Relaxed surfaces of WTaLiO6 (R3)

Miller indices refer to the conventional cell with roughly a = 5.2 Å, c = 13.7 Å. A slab's termination, or an adsorbate's site, needn't be the most stable one. Unless it was free, the lattice is the bulk crystal's, which may come from another functional.

A (01-15) slab (5 Li, 30 O, 5 Ta and 5 W atoms), relaxed in r2SCAN with the first 16 atoms held:
45
Lattice="5.1353 0 0 2.5677 8.701 0 0 0 26.216" pbc="T T F"
Li 2.568 8.047 11.189
Ta 2.568 4.711 11.423
O 6.701 6.31 11.541
O 0.462 1.432 11.778
O 4.195 5.387 12.108
W 5.135 7.138 12.54
O 6.201 8.598 12.722
O 1.942 3.909 13.017
O 3.608 7.916 13.141
Li 5.135 4.259 13.518
Ta 5.135 0.922 13.752
O 4.134 2.522 13.87
O 5.597 6.344 14.107
O 1.627 1.599 14.438
W 2.568 3.349 14.869
O 3.633 4.809 15.051
O 2.727 5.397 6.568
O 3.811 7.76 7.86
W 2.686 6.357 7.977
O 6.175 7.062 8.161
O 4.499 2.589 8.49
Li 2.724 3.155 8.865
O 1.73 1.448 9.198
Ta 5.164 8.522 9.204
O 3.045 5.286 9.389
O 4.27 0.384 9.818
W 5.143 2.307 10.111
O 1.133 3.75 10.339
O 4.469 7.672 10.683
O 3.662 3.089 10.891
Li 5.196 8.635 15.056
O 4.532 0.156 15.382
O 6.196 4.088 15.543
Ta 5.088 5.715 16.175
O 4.181 7.457 16.276
O 3.166 2.576 16.459
O 6.746 6.542 16.744
W 2.646 7.954 17.351
O 0.946 1.015 17.674
O 4.556 4.982 17.69
Ta 2.64 1.686 18.027
O 3.725 0.168 18.188
O 3.165 7.149 18.773
Li 3.329 4.724 19.039
O 2.708 2.921 19.307

A (01-12) slab (3 Li, 18 O, 3 Ta and 3 W atoms), relaxed in r2SCAN with the first 11 atoms held:
27
Lattice="5.1353 0 0 0 5.4366 0 0 0 26.0252" pbc="T T F"
O 3.03 2.93 11.12
O 4.51 0.263 11.178
Li 2.568 0.793 11.481
O 1.566 4.811 12.543
O 1.065 1.948 12.63
W 0 0.55 13.091
Ta 2.568 3.315 13.121
O 3.608 1.511 13.301
O 4.195 4.22 13.451
O 0.462 0.505 14.847
O 1.942 3.274 14.906
O 2.043 2.552 7.599
Li 0.249 3.038 7.932
O 4.326 1.672 8.746
O 3.968 4.275 8.72
W 2.756 2.882 9.184
O 1.297 4.076 9.446
Ta 0.116 0.2 9.519
O 1.717 1.199 9.753
Li 5.13 3.528 15.203
O 4.051 2.254 16.492
O 3.693 4.892 16.623
Ta 0.001 0.675 16.651
W 2.533 3.358 17.17
O 1.091 4.558 17.19
O 1.446 1.816 17.28
O 3.002 3.407 18.794

A (2-1-13) slab (5 Li, 30 O, 5 Ta and 5 W atoms), relaxed in r2SCAN with the first 18 atoms held:
45
Lattice="5.4366 0 0 2.4253 8.5576 0 0 0 26.1385" pbc="T T F"
Ta 5.155 6.243 11.02
O 5.113 0.28 11.924
O 6.651 5.594 11.977
O 3.787 5.105 12.117
W 2.389 3.945 12.166
O 6.06 2.942 12.251
Li 2.633 6.958 12.497
O 3.351 2.479 12.643
O 4.77 7.531 12.621
Ta 5.155 1.621 13.257
O 1.214 0.971 14.214
O 2.102 4.215 14.161
O 3.787 0.482 14.354
W 4.815 7.88 14.403
O 3.048 6.877 14.488
Li 2.633 2.336 14.734
O 4.77 2.909 14.858
O 5.776 6.414 14.88
O 5.515 5.803 7.004
Li 6.025 7.719 7.205
O 2.785 0.826 7.438
O 3.662 3.588 7.57
O 1.089 3.163 7.785
W 5.228 4.358 7.928
O 7.719 8.103 8.1
Ta 2.697 2.062 8.687
O 4.297 1.65 9.628
O 5.173 4.756 9.693
O 1.362 1.145 9.781
W 7.792 8.47 9.79
O 6.081 7.518 10.027
O 3.401 7.053 10.323
Li 5.776 2.763 10.436
O 2.297 3.572 10.36
Ta 2.066 5.741 15.662
O 4.489 8.181 16.371
W 4.732 3.384 16.549
O 6.245 4.307 16.625
O 3.607 4.799 16.649
O 2.976 2.294 16.77
O 7.254 6.832 17.073
Ta 1.758 1.087 17.477
O 5.453 1.994 17.632
Li 5.811 7.478 17.988
O 2.458 0.419 18.947

A (02-21) slab (10 Li, 60 O, 10 Ta and 10 W atoms), relaxed in r2SCAN with the first 32 atoms held:
90
Lattice="9.5842 0 0 2.7515 9.8952 0 0 0 25.8741" pbc="T T F"
O 8.378 1.311 11.257
Ta 7.888 3.137 11.321
O 9.754 6.259 11.257
Ta 9.264 8.084 11.321
O 5.519 0.025 11.423
O 6.894 4.972 11.423
O 1.855 4.335 11.84
O 3.231 9.282 11.84
O 6.089 2.557 12.213
O 7.465 7.505 12.213
O 3.083 0.182 12.382
W 4.751 1.344 12.409
O 4.458 5.13 12.382
W 6.127 6.291 12.409
Li 8.443 0.317 13.033
O 8.714 3.557 12.97
Li 9.819 5.265 13.033
O 10.09 8.504 12.97
O 3.586 2.644 13.452
Ta 3.096 4.469 13.516
O 4.962 7.591 13.452
Ta 4.472 9.417 13.516
O 0.727 1.357 13.618
O 2.102 6.305 13.618
O 5.271 0.72 14.034
O 6.647 5.667 14.034
O 1.297 3.89 14.408
O 2.673 8.837 14.408
O 7.875 1.515 14.577
W 9.543 2.676 14.604
O 9.25 6.463 14.577
W 10.919 7.624 14.604
O 6.833 3.717 6.828
O 8.11 8.727 6.831
Li 9.702 1.762 7.296
O 1.899 1.516 7.478
O 4.512 2.331 7.841
O 5.685 7.381 7.854
W 5.795 3.532 8.178
W 7.15 8.393 8.21
Li 10.803 7.788 8.558
O 8.833 0.898 8.673
O 4.958 5.061 8.688
O 10.456 5.982 8.754
Ta 2.837 1.838 8.965
O 3.293 8.443 9.023
O 6.516 9.864 9.014
O 2.16 3.617 9.198
Ta 4.302 6.883 9.349
O 8.165 7.721 9.525
O 6.719 2.984 9.603
W 9.442 0.097 10.128
O 1.478 0.957 10.08
W 10.813 4.926 10.14
O 9.247 3.828 10.201
O 2.946 5.988 10.17
O 10.604 8.76 10.189
O 3.964 2.138 10.768
O 5.376 7.322 10.754
Li 6.406 9.044 10.954
Li 4.875 3.788 11.085
Li 3.942 1.903 15.123
O 2.69 0.067 15.199
O 3.852 4.86 15.192
Li 5.182 6.257 15.204
O 8.534 3.91 15.686
O 9.891 8.839 15.733
Ta 6.663 0.842 15.875
Ta 8.013 5.758 15.863
O 6.906 7.583 15.875
O 5.494 2.511 16.013
O 0.636 1.854 16.18
O 11.454 6.77 16.2
O 6.173 5.127 16.637
W 6.118 9.024 16.593
O 4.873 0.02 16.891
O 4.635 7.738 16.926
O 3.236 2.802 17.245
W 5.014 3.844 17.23
O 7.548 1.191 17.366
O 8.809 6.281 17.355
Ta 3.17 6.745 17.563
Ta 1.726 1.82 17.703
Li 10.039 7.69 17.657
O 2.433 0.062 18.007
O 3.844 5.106 18.162
Li 8.294 2.362 18.605
O 5.866 3.257 18.584
O 2.211 7.581 18.778
O 10.233 2.422 18.974
